Relaxed crystal structures

Sr2ZrO4 (I4/mmm), relaxed in r2SCAN0:
{"group": "I4/mmm", "cell": {"a": 4.099, "c": 12.7}, "sites": [["Sr", "4e", 0, 0, 0.3527], ["Zr", "2a", 0, 0, 0], ["O", "4c", 0, 0.5, 0], ["O", "4e", 0, 0, 0.1649]]}

Sr2ZrO4 (Pbca), relaxed in r2SCAN0:
{"group": "Pbca", "cell": {"a": 5.819, "b": 5.762, "c": 12.706}, "sites": [["Zr", "4a", 0, 0, 0], ["Sr", "8c", 0.0122, 0.0223, 0.3499], ["O", "8c", 0.2152, 0.2855, 0.0184], ["O", "8c", -0.0574, -0.0158, 0.1626]]}

Sr16AgZr7O32 (P-1), relaxed in r2SCAN0:
{"group": "P-1", "cell": {"a": 8.182, "b": 8.196, "c": 12.614, "alpha": 90.05, "beta": 89.88, "gamma": 90.74}, "sites": [["Ag", "1a", 0, 0, 0], ["Zr", "1e", 0.5, 0.5, 0], ["Zr", "1d", 0.5, 0, 0], ["Zr", "1c", 0, 0.5, 0], ["Zr", "2i", 0.2496, 0.75, 0.5008], ["Zr", "2i", 0.2498, 0.2501, 0.5004], ["Sr", "2i", 0.0186, 0.0046, 0.3498], ["Sr", "2i", 0.517, 0.5026, 0.3481], ["Sr", "2i", 0.2312, 0.7509, 0.8554], ["Sr", "2i", 0.7354, 0.2426, 0.8511], ["Sr", "2i", 0.2493, 0.2619, 0.1471], ["Sr", "2i", 0.7585, 0.7691, 0.1459], ["Sr", "2i", 0.4964, 0.9834, 0.6505], ["Sr", "2i", 0.9955, 0.4829, 0.6509], ["O", "2i", 0.25, 0.0234, 0.015], ["O", "2i", 0.7503, 0.5267, 0.0208], ["O", "2i", 0.9994, 0.715, 0.5193], ["O", "2i", 0.4997, 0.2153, 0.5177], ["O", "2i", 0.2846, 0.5005, 0.4829], ["O", "2i", 0.7873, 0.0003, 0.4826], ["O", "2i", 0.4752, 0.75, 0.9801], ["O", "2i", 0.9729, 0.2517, 0.9783], ["O", "2i", 0.9769, 0.0212, 0.1571], ["O", "2i", 0.4589, 0.5233, 0.1627], ["O", "2i", 0.2842, 0.7325, 0.6652], ["O", "2i", 0.7878, 0.2278, 0.6625], ["O", "2i", 0.27, 0.2124, 0.3364], ["O", "2i", 0.7738, 0.7176, 0.3358], ["O", "2i", 0.4796, 0.037, 0.8369], ["O", "2i", 0.9784, 0.5405, 0.8372]]}

Sr16PdZr7O32 (P2/m), no spin, relaxed in r2SCAN0:
{"group": "P2/m", "cell": {"a": 8.145, "b": 8.155, "c": 12.627, "beta": 90.22}, "sites": [["Sr", "2m", 0.0099, 0, 0.6505], ["Sr", "2m", 0.482, 0, 0.6504], ["Sr", "2n", 0.0152, 0.5, 0.3481], ["Sr", "2n", 0.4905, 0.5, 0.3474], ["Sr", "4o", 0.2442, 0.2315, 0.1443], ["Sr", "4o", 0.2449, 0.2572, 0.8525], ["Pd", "1a", 0, 0, 0], ["Zr", "1b", 0, 0.5, 0], ["Zr", "1d", 0.5, 0, 0], ["Zr", "1e", 0.5, 0.5, 0], ["Zr", "4o", 0.2497, 0.25, 0.499], ["O", "2i", 0, 0.2434, 0], ["O", "2j", 0.5, 0.2492, 0], ["O", "2k", 0, 0.2116, 0.5], ["O", "2l", 0.5, 0.2866, 0.5], ["O", "2m", 0.0258, 0, 0.1588], ["O", "2m", 0.243, 0, 0.9829], ["O", "2m", 0.2848, 0, 0.4776], ["O", "2m", 0.4646, 0, 0.1629], ["O", "2n", 0.0449, 0.5, 0.8384], ["O", "2n", 0.2144, 0.5, 0.52], ["O", "2n", 0.2492, 0.5, 0.0306], ["O", "2n", 0.4483, 0.5, 0.838], ["O", "4o", 0.2447, 0.2858, 0.334], ["O", "4o", 0.2507, 0.2112, 0.6634]]}

Sr16HgZr7O32 (P-1), relaxed in r2SCAN0:
{"group": "P-1", "cell": {"a": 8.193, "b": 8.19, "c": 12.719, "alpha": 90, "beta": 89.79, "gamma": 90.54}, "sites": [["Hg", "1a", 0, 0, 0], ["Zr", "1e", 0.5, 0.5, 0], ["Zr", "1d", 0.5, 0, 0], ["Zr", "1c", 0, 0.5, 0], ["Zr", "2i", 0.2506, 0.7489, 0.5004], ["Zr", "2i", 0.2508, 0.2504, 0.5005], ["Sr", "2i", 0.0199, 0.0041, 0.3534], ["Sr", "2i", 0.5174, 0.5059, 0.3487], ["Sr", "2i", 0.2324, 0.7473, 0.8508], ["Sr", "2i", 0.7302, 0.2407, 0.8489], ["Sr", "2i", 0.2535, 0.2677, 0.151], ["Sr", "2i", 0.7619, 0.7712, 0.149], ["Sr", "2i", 0.4931, 0.9819, 0.65], ["Sr", "2i", 0.9955, 0.4836, 0.6506], ["O", "2i", 0.2529, 0.037, 0.0213], ["O", "2i", 0.7507, 0.5367, 0.0186], ["O", "2i", 0.9994, 0.7158, 0.5179], ["O", "2i", 0.4997, 0.2143, 0.5188], ["O", "2i", 0.2857, 0.5, 0.482], ["O", "2i", 0.7845, 0.0007, 0.4817], ["O", "2i", 0.4642, 0.7501, 0.9823], ["O", "2i", 0.9607, 0.2528, 0.9761], ["O", "2i", 0.962, 0.0214, 0.171], ["O", "2i", 0.4603, 0.5195, 0.1623], ["O", "2i", 0.2863, 0.7279, 0.6627], ["O", "2i", 0.7855, 0.2305, 0.662], ["O", "2i", 0.2721, 0.2134, 0.3381], ["O", "2i", 0.7715, 0.7134, 0.337], ["O", "2i", 0.4765, 0.0349, 0.8378], ["O", "2i", 0.9817, 0.5412, 0.8381]]}

Sr16AuZr7O32 (P-1), relaxed in r2SCAN0:
{"group": "P-1", "cell": {"a": 8.161, "b": 8.235, "c": 12.616, "alpha": 90.11, "beta": 89.84, "gamma": 90.8}, "sites": [["Au", "1a", 0, 0, 0], ["Zr", "1e", 0.5, 0.5, 0], ["Zr", "1d", 0.5, 0, 0], ["Zr", "1c", 0, 0.5, 0], ["Zr", "2i", 0.2492, 0.7501, 0.5005], ["Zr", "2i", 0.25, 0.2502, 0.5007], ["Sr", "2i", 0.0187, 0.0054, 0.3495], ["Sr", "2i", 0.517, 0.5009, 0.3485], ["Sr", "2i", 0.2299, 0.7496, 0.855], ["Sr", "2i", 0.7327, 0.2435, 0.8497], ["Sr", "2i", 0.2502, 0.2623, 0.148], ["Sr", "2i", 0.7598, 0.769, 0.1465], ["Sr", "2i", 0.4953, 0.9825, 0.65], ["Sr", "2i", 0.9959, 0.4837, 0.651], ["O", "2i", 0.2464, 0.0238, 0.0141], ["O", "2i", 0.7497, 0.5302, 0.0208], ["O", "2i", 0.999, 0.7156, 0.5202], ["O", "2i", 0.4999, 0.2158, 0.5188], ["O", "2i", 0.2837, 0.5006, 0.4834], ["O", "2i", 0.7859, 0.0002, 0.4826], ["O", "2i", 0.4745, 0.7506, 0.9812], ["O", "2i", 0.9678, 0.2572, 0.9732], ["O", "2i", 0.9767, 0.0233, 0.1582], ["O", "2i", 0.4588, 0.5216, 0.1629], ["O", "2i", 0.2851, 0.7331, 0.6648], ["O", "2i", 0.7897, 0.2287, 0.6623], ["O", "2i", 0.2725, 0.2131, 0.3368], ["O", "2i", 0.774, 0.7166, 0.3356], ["O", "2i", 0.4809, 0.036, 0.8374], ["O", "2i", 0.9804, 0.5471, 0.8369]]}

Sr16Zr7TeO32 (P1), relaxed in r2SCAN0:
{"group": "P1", "cell": {"a": 8.241, "b": 8.238, "c": 12.647, "alpha": 89.91, "beta": 89.79, "gamma": 91.52}, "sites": [["Te", "1a", 0.997, -0.0013, 0.0033], ["Zr", "1a", 0.501, 0.5026, -0.0008], ["Zr", "1a", 0.5015, -0.0013, 0.0091], ["Zr", "1a", -0.0068, 0.5014, -0.002], ["Zr", "1a", 0.2496, 0.7495, 0.4996], ["Zr", "1a", 0.75, 0.2499, 0.5012], ["Zr", "1a", 0.2503, 0.2496, 0.501], ["Zr", "1a", 0.7492, 0.7504, 0.5006], ["Sr", "1a", 0.0188, 0.0022, 0.35], ["Sr", "1a", 0.9812, 0.9981, 0.6472], ["Sr", "1a", 0.5191, 0.5024, 0.3523], ["Sr", "1a", 0.4827, 0.5003, 0.6499], ["Sr", "1a", 0.237, 0.7476, 0.8493], ["Sr", "1a", 0.7552, 0.2479, 0.1505], ["Sr", "1a", 0.7208, 0.2449, 0.8489], ["Sr", "1a", 0.2563, 0.7361, 0.15], ["Sr", "1a", 0.2544, 0.2739, 0.1512], ["Sr", "1a", 0.7543, 0.738, 0.8482], ["Sr", "1a", 0.7553, 0.7633, 0.1532], ["Sr", "1a", 0.2439, 0.2271, 0.8522], ["Sr", "1a", 0.494, 0.983, 0.651], ["Sr", "1a", 0.4997, 0.0147, 0.3509], ["Sr", "1a", 1.0004, 0.4836, 0.6503], ["Sr", "1a", -0.0051, 0.511, 0.352], ["O", "1a", 0.2761, 0.0099, 0.055], ["O", "1a", 0.7658, 0.9675, 0.9789], ["O", "1a", 0.7469, 0.5461, 0.018], ["O", "1a", 0.246, 0.4708, 0.9813], ["O", "1a", 0.9994, 0.7212, 0.5189], ["O", "1a", 0.0018, 0.277, 0.486], ["O", "1a", 0.4997, 0.2197, 0.5159], ["O", "1a", 0.5005, 0.7778, 0.4807], ["O", "1a", 0.2781, 0.5, 0.4815], ["O", "1a", 0.7224, 0.4997, 0.523], ["O", "1a", 0.779, 0.0009, 0.4774], ["O", "1a", 0.222, 0.9991, 0.5195], ["O", "1a", 0.4726, 0.7507, 0.9883], ["O", "1a", 0.5289, 0.2528, 0.0147], ["O", "1a", 0.932, 0.2721, 0.9822], ["O", "1a", 0.0219, 0.7657, 0.0194], ["O", "1a", 0.9534, 0.0144, 0.1603], ["O", "1a", 0.0341, 0.9626, 0.8294], ["O", "1a", 0.4626, 0.5147, 0.1645], ["O", "1a", 0.5355, 0.4823, 0.8367], ["O", "1a", 0.2892, 0.7266, 0.662], ["O", "1a", 0.7255, 0.286, 0.339], ["O", "1a", 0.7831, 0.2241, 0.6634], ["O", "1a", 0.2174, 0.7788, 0.337], ["O", "1a", 0.2687, 0.212, 0.3376], ["O", "1a", 0.7231, 0.7918, 0.6618], ["O", "1a", 0.7718, 0.7071, 0.339], ["O", "1a", 0.2313, 0.2859, 0.6654], ["O", "1a", 0.4709, 0.0316, 0.8427], ["O", "1a", 0.5687, 0.9864, 0.1673], ["O", "1a", 0.9837, 0.5487, 0.8363], ["O", "1a", 0.0307, 0.4826, 0.1623]]}

Sr16Zr7PoO32 (P-1), relaxed in r2SCAN0:
{"group": "P-1", "cell": {"a": 8.239, "b": 8.249, "c": 12.705, "alpha": 89.92, "beta": 89.98, "gamma": 89.58}, "sites": [["Sr", "2i", 0.0069, 0.9807, 0.6481], ["Sr", "2i", 0.0173, 0.4953, 0.6499], ["Sr", "2i", 0.2252, 0.7616, 0.1531], ["Sr", "2i", 0.2391, 0.266, 0.1524], ["Sr", "2i", 0.257, 0.2236, 0.8477], ["Sr", "2i", 0.2677, 0.7451, 0.8483], ["Sr", "2i", 0.4804, 0.0092, 0.3506], ["Sr", "2i", 0.4946, 0.5188, 0.3524], ["Zr", "1a", 0, 0, 0], ["Zr", "1c", 0, 0.5, 0], ["Zr", "1d", 0.5, 0, 0], ["Zr", "2i", 0.2493, 0.2499, 0.5006], ["Zr", "2i", 0.2501, 0.7506, 0.5], ["Po", "1e", 0.5, 0.5, 0], ["O", "2i", 0.0001, 0.7817, 0.4799], ["O", "2i", 0.0198, 0.0343, 0.8367], ["O", "2i", 0.0408, 0.7503, 0.9832], ["O", "2i", 0.0473, 0.5167, 0.1625], ["O", "2i", 0.2083, 0.7294, 0.6618], ["O", "2i", 0.2192, 0.5006, 0.4808], ["O", "2i", 0.2256, 0.2094, 0.3392], ["O", "2i", 0.2422, 0.453, 0.9732], ["O", "2i", 0.2491, 0.0405, 0.0177], ["O", "2i", 0.2699, 0.2893, 0.6623], ["O", "2i", 0.2815, 0.9999, 0.5205], ["O", "2i", 0.2897, 0.774, 0.3386], ["O", "2i", 0.4549, 0.7582, 0.0265], ["O", "2i", 0.4612, 0.975, 0.8373], ["O", "2i", 0.4784, 0.4465, 0.171], ["O", "2i", 0.4994, 0.2805, 0.4799]]}

Sr16CuZr7O32 (P2/m), relaxed in r2SCAN0:
{"group": "P2/m", "cell": {"a": 8.136, "b": 8.146, "c": 12.598, "beta": 90.18}, "sites": [["Sr", "2m", 0.0077, 0, 0.6517], ["Sr", "2m", 0.4812, 0, 0.6508], ["Sr", "2n", 0.014, 0.5, 0.3472], ["Sr", "2n", 0.4888, 0.5, 0.3467], ["Sr", "4o", 0.2434, 0.2313, 0.1416], ["Sr", "4o", 0.244, 0.2556, 0.8543], ["Cu", "1a", 0, 0, 0], ["Zr", "1b", 0, 0.5, 0], ["Zr", "1d", 0.5, 0, 0], ["Zr", "1e", 0.5, 0.5, 0], ["Zr", "4o", 0.2492, 0.2495, 0.4991], ["O", "2i", 0, 0.2421, 0], ["O", "2j", 0.5, 0.2493, 0], ["O", "2k", 0, 0.2065, 0.5], ["O", "2l", 0.5, 0.2882, 0.5], ["O", "2m", 0.0205, 0, 0.1501], ["O", "2m", 0.2419, 0, 0.9852], ["O", "2m", 0.2877, 0, 0.4779], ["O", "2m", 0.4655, 0, 0.1633], ["O", "2n", 0.0454, 0.5, 0.8383], ["O", "2n", 0.2124, 0.5, 0.5185], ["O", "2n", 0.2493, 0.5, 0.0308], ["O", "2n", 0.4482, 0.5, 0.8379], ["O", "4o", 0.2418, 0.2825, 0.3332], ["O", "4o", 0.2479, 0.2108, 0.6637]]}

Sr16LaZr7O32 (P-1), relaxed in r2SCAN0:
{"group": "P-1", "cell": {"a": 8.299, "b": 8.329, "c": 12.628, "alpha": 89.76, "beta": 89.86, "gamma": 89.82}, "sites": [["Sr", "2i", 0.0071, 0.9771, 0.6453], ["Sr", "2i", 0.0214, 0.4871, 0.6496], ["Sr", "2i", 0.2364, 0.7524, 0.1497], ["Sr", "2i", 0.2405, 0.2833, 0.1522], ["Sr", "2i", 0.2703, 0.2408, 0.8484], ["Sr", "2i", 0.2786, 0.7323, 0.8464], ["Sr", "2i", 0.4832, 0.0055, 0.3484], ["Sr", "2i", 0.4918, 0.5218, 0.3536], ["La", "1a", 0, 0, 0], ["Zr", "1c", 0, 0.5, 0], ["Zr", "1d", 0.5, 0, 0], ["Zr", "1e", 0.5, 0.5, 0], ["Zr", "2i", 0.2501, 0.7497, 0.4996], ["Zr", "2i", 0.2512, 0.2497, 0.4988], ["O", "2i", 0.0007, 0.2198, 0.5214], ["O", "2i", 0.0248, 0.0695, 0.8257], ["O", "2i", 0.0406, 0.5325, 0.1637], ["O", "2i", 0.046, 0.7338, 0.9646], ["O", "2i", 0.2052, 0.7253, 0.6607], ["O", "2i", 0.2215, 0.5001, 0.4778], ["O", "2i", 0.2292, 0.2068, 0.3376], ["O", "2i", 0.2525, 0.4609, 0.9831], ["O", "2i", 0.2672, 0.0454, 0.0418], ["O", "2i", 0.275, 0.2935, 0.6601], ["O", "2i", 0.2774, 0.9993, 0.5204], ["O", "2i", 0.2963, 0.7719, 0.3379], ["O", "2i", 0.4342, 0.9874, 0.8375], ["O", "2i", 0.4621, 0.748, 0.0162], ["O", "2i", 0.481, 0.4698, 0.1648], ["O", "2i", 0.4996, 0.7212, 0.522]]}

Sr16Zr7SbO32 (P-1), relaxed in r2SCAN0:
{"group": "P-1", "cell": {"a": 8.2, "b": 8.202, "c": 12.7, "alpha": 89.91, "beta": 89.99, "gamma": 89.44}, "sites": [["Sr", "2i", 0.0053, 0.9823, 0.6501], ["Sr", "2i", 0.0171, 0.4954, 0.6502], ["Sr", "2i", 0.2315, 0.7552, 0.1507], ["Sr", "2i", 0.2448, 0.2671, 0.1499], ["Sr", "2i", 0.2566, 0.2305, 0.8494], ["Sr", "2i", 0.268, 0.7434, 0.8503], ["Sr", "2i", 0.4822, 0.0061, 0.35], ["Sr", "2i", 0.4953, 0.5185, 0.3511], ["Zr", "1a", 0, 0, 0], ["Zr", "1c", 0, 0.5, 0], ["Zr", "1d", 0.5, 0, 0], ["Zr", "2i", 0.2496, 0.2499, 0.5], ["Zr", "2i", 0.25, 0.7502, 0.5002], ["Sb", "1e", 0.5, 0.5, 0], ["O", "2i", 0.0002, 0.2154, 0.5185], ["O", "2i", 0.0203, 0.0371, 0.8373], ["O", "2i", 0.0364, 0.7497, 0.982], ["O", "2i", 0.0405, 0.5188, 0.1625], ["O", "2i", 0.2127, 0.7289, 0.6627], ["O", "2i", 0.2158, 0.5005, 0.4815], ["O", "2i", 0.2285, 0.2128, 0.3375], ["O", "2i", 0.2483, 0.4618, 0.9786], ["O", "2i", 0.2496, 0.0358, 0.0181], ["O", "2i", 0.2704, 0.2871, 0.6624], ["O", "2i", 0.2846, 0.9997, 0.5188], ["O", "2i", 0.2876, 0.7715, 0.3378], ["O", "2i", 0.4631, 0.9775, 0.8374], ["O", "2i", 0.4635, 0.7522, 0.0204], ["O", "2i", 0.4791, 0.4623, 0.1644], ["O", "2i", 0.4995, 0.2846, 0.4813]]}

Sr16AuZr7O32 (P-1), relaxed in r2SCAN0:
{"group": "P-1", "cell": {"a": 11.537, "b": 11.407, "c": 9.124, "alpha": 71.36, "beta": 50.66, "gamma": 90.01}, "sites": [["Au", "1a", 0, 0, 0], ["Zr", "1d", 0.5, 0, 0], ["Zr", "1c", 0, 0.5, 0], ["Zr", "1e", 0.5, 0.5, 0], ["Zr", "2i", 0.2545, 0.2529, -0.0127], ["Zr", "2i", 0.7502, 0.2486, 0.0039], ["Sr", "2i", 0.8465, 0.1718, 0.3027], ["Sr", "2i", 0.344, 0.1807, 0.2849], ["Sr", "2i", 0.8488, 0.6921, 0.3053], ["Sr", "2i", 0.3371, 0.6854, 0.3035], ["Sr", "2i", 0.3855, 0.0712, 0.6975], ["Sr", "2i", 0.9013, 0.067, 0.6991], ["Sr", "2i", 0.3914, 0.5723, 0.698], ["Sr", "2i", 0.8974, 0.5689, 0.7018], ["O", "2i", 0.0976, 0.1316, 0.0163], ["O", "2i", 0.5944, 0.1347, 0.0301], ["O", "2i", 0.0873, 0.6362, 0.0351], ["O", "2i", 0.5848, 0.6333, 0.0455], ["O", "2i", 0.379, 0.1189, 0.9585], ["O", "2i", 0.8774, 0.1111, 0.9726], ["O", "2i", 0.3701, 0.6153, 0.9696], ["O", "2i", 0.865, 0.6102, 0.9793], ["O", "2i", 0.8058, 0.911, 0.3556], ["O", "2i", 0.3072, 0.9163, 0.3217], ["O", "2i", 0.8165, 0.4043, 0.325], ["O", "2i", 0.3087, 0.4072, 0.319], ["O", "2i", 0.3834, 0.3358, 0.6685], ["O", "2i", 0.8923, 0.3327, 0.6768], ["O", "2i", 0.3836, 0.8389, 0.6753], ["O", "2i", 0.8912, 0.8379, 0.6856]]}

Sr16AuZr7O32 (P-1), relaxed in PBEsol:
{"group": "P-1", "cell": {"a": 11.57, "b": 11.427, "c": 9.122, "alpha": 71.17, "beta": 50.49, "gamma": 90}, "sites": [["Au", "1a", 0, 0, 0], ["Zr", "1d", 0.5, 0, 0], ["Zr", "1c", 0, 0.5, 0], ["Zr", "1e", 0.5, 0.5, 0], ["Zr", "2i", 0.255, 0.2532, -0.013], ["Zr", "2i", 0.7508, 0.2494, 0.0025], ["Sr", "2i", 0.8457, 0.1736, 0.302], ["Sr", "2i", 0.3439, 0.1816, 0.2845], ["Sr", "2i", 0.8472, 0.6944, 0.3058], ["Sr", "2i", 0.3371, 0.6874, 0.304], ["Sr", "2i", 0.386, 0.0685, 0.6978], ["Sr", "2i", 0.8999, 0.0652, 0.6988], ["Sr", "2i", 0.391, 0.5704, 0.6981], ["Sr", "2i", 0.8963, 0.5669, 0.702], ["O", "2i", 0.0963, 0.1313, 0.0208], ["O", "2i", 0.5927, 0.1342, 0.033], ["O", "2i", 0.0828, 0.6345, 0.0431], ["O", "2i", 0.5819, 0.6326, 0.05], ["O", "2i", 0.3822, 0.1203, 0.9525], ["O", "2i", 0.8799, 0.1134, 0.9651], ["O", "2i", 0.3717, 0.6157, 0.9653], ["O", "2i", 0.8672, 0.611, 0.9739], ["O", "2i", 0.7995, 0.9091, 0.3582], ["O", "2i", 0.3036, 0.915, 0.3232], ["O", "2i", 0.8113, 0.3998, 0.3256], ["O", "2i", 0.3053, 0.4044, 0.3198], ["O", "2i", 0.3806, 0.3403, 0.6673], ["O", "2i", 0.8883, 0.3362, 0.6749], ["O", "2i", 0.3809, 0.8416, 0.6749], ["O", "2i", 0.8882, 0.8405, 0.6843]]}

Sr16AuZr7O32 (P-1), relaxed in r2SCAN0:
{"group": "P-1", "cell": {"a": 11.678, "b": 11.507, "c": 9.118, "alpha": 70.66, "beta": 49.84, "gamma": 89.31}, "sites": [["Au", "1a", 0, 0, 0], ["Zr", "1d", 0.5, 0, 0], ["Zr", "1c", 0, 0.5, 0], ["Zr", "1e", 0.5, 0.5, 0], ["Zr", "2i", 0.2539, 0.2533, -0.0032], ["Zr", "2i", 0.7512, 0.2499, 0.0011], ["Sr", "2i", 0.8454, 0.1776, 0.297], ["Sr", "2i", 0.3438, 0.18, 0.2987], ["Sr", "2i", 0.846, 0.6898, 0.2941], ["Sr", "2i", 0.3401, 0.6849, 0.3008], ["Sr", "2i", 0.3864, 0.0686, 0.7077], ["Sr", "2i", 0.8959, 0.0648, 0.7041], ["Sr", "2i", 0.3916, 0.5698, 0.6999], ["Sr", "2i", 0.8925, 0.5705, 0.6998], ["O", "2i", 0.0999, 0.1336, 0.0375], ["O", "2i", 0.5968, 0.1283, 0.0352], ["O", "2i", 0.0898, 0.6341, 0.0348], ["O", "2i", 0.5854, 0.6298, 0.0424], ["O", "2i", 0.3867, 0.1246, 0.955], ["O", "2i", 0.8815, 0.1158, 0.9689], ["O", "2i", 0.373, 0.6178, 0.969], ["O", "2i", 0.8724, 0.6139, 0.9677], ["O", "2i", 0.8191, 0.916, 0.3181], ["O", "2i", 0.3046, 0.916, 0.3261], ["O", "2i", 0.8097, 0.4067, 0.3262], ["O", "2i", 0.3082, 0.4039, 0.3264], ["O", "2i", 0.3839, 0.3401, 0.6717], ["O", "2i", 0.8864, 0.3355, 0.6757], ["O", "2i", 0.3874, 0.8396, 0.671], ["O", "2i", 0.8807, 0.8359, 0.6744]]}

Sr16AuZr7O32 (P1), relaxed in r2SCAN0:
{"group": "P1", "cell": {"a": 11.633, "b": 11.581, "c": 9.176, "alpha": 70.91, "beta": 50.14, "gamma": 90.04}, "sites": [["Au", "1a", -0.0262, -0.0185, 0.0471], ["Zr", "1a", 0.5051, 0.0045, -0.013], ["Zr", "1a", -0.0031, 0.4999, -0.002], ["Zr", "1a", 0.5113, 0.5099, -0.0258], ["Zr", "1a", 0.25, 0.2543, 1.0056], ["Zr", "1a", 0.7473, 0.7434, 0.007], ["Zr", "1a", 0.7486, 0.2456, 0.0097], ["Zr", "1a", 0.2518, 0.7516, 0.9969], ["Sr", "1a", 0.8274, 0.1979, 0.3144], ["Sr", "1a", 0.1513, 0.8381, 0.702], ["Sr", "1a", 0.3575, 0.192, 0.2791], ["Sr", "1a", 0.678, 0.8281, 0.6993], ["Sr", "1a", 0.8397, 0.6574, 0.2968], ["Sr", "1a", 0.1353, 0.2886, 0.6964], ["Sr", "1a", 0.3473, 0.6799, 0.3011], ["Sr", "1a", 0.6723, 0.3184, 0.7046], ["Sr", "1a", 0.3677, 0.072, 0.7068], ["Sr", "1a", 0.5838, 0.9203, 0.2872], ["Sr", "1a", 0.9112, 0.0777, 0.6861], ["Sr", "1a", 0.1203, 0.91, 0.3016], ["Sr", "1a", 0.3738, 0.5853, 0.7098], ["Sr", "1a", 0.5771, 0.4165, 0.3171], ["Sr", "1a", 0.9048, 0.5787, 0.7006], ["Sr", "1a", 0.112, 0.4287, 0.2944], ["O", "1a", 0.0393, 0.0924, 0.1553], ["O", "1a", 0.8837, 0.8463, 1.0111], ["O", "1a", 0.5932, 0.1259, 0.0428], ["O", "1a", 0.4145, 0.8713, 0.9545], ["O", "1a", 0.0983, 0.6325, 0.0239], ["O", "1a", 0.9118, 0.3632, 0.9655], ["O", "1a", 0.5933, 0.6377, 0.0203], ["O", "1a", 0.4276, 0.3851, 0.9126], ["O", "1a", 0.3588, 0.111, 0.9989], ["O", "1a", 0.6484, 0.8904, -0.0204], ["O", "1a", 0.8442, 0.0985, 1.0294], ["O", "1a", 0.1176, 0.8748, 0.0466], ["O", "1a", 0.3723, 0.6153, 0.9662], ["O", "1a", 0.6422, 0.3889, -0.013], ["O", "1a", 0.8393, 0.5933, 1.0202], ["O", "1a", 0.1258, 0.3853, 0.0238], ["O", "1a", 0.9162, 1.0141, 0.3802], ["O", "1a", 0.19, 0.0854, 0.6389], ["O", "1a", 0.337, 0.8994, 0.3176], ["O", "1a", 0.6874, 0.1141, 0.6783], ["O", "1a", 0.8131, 0.4172, 0.3363], ["O", "1a", 0.1682, 0.6028, 0.6807], ["O", "1a", 0.3328, 0.4113, 0.3041], ["O", "1a", 0.7062, 0.6192, 0.6532], ["O", "1a", 0.3393, 0.2896, 0.7079], ["O", "1a", 0.5785, 0.6657, 0.3384], ["O", "1a", 0.9071, 0.3142, 0.6787], ["O", "1a", 0.1216, 0.6624, 0.3211], ["O", "1a", 0.3891, 0.8379, 0.669], ["O", "1a", 0.5977, 0.193, 0.3312], ["O", "1a", 0.9148, 0.812, 0.6823], ["O", "1a", 0.1316, 0.2048, 0.3135]]}
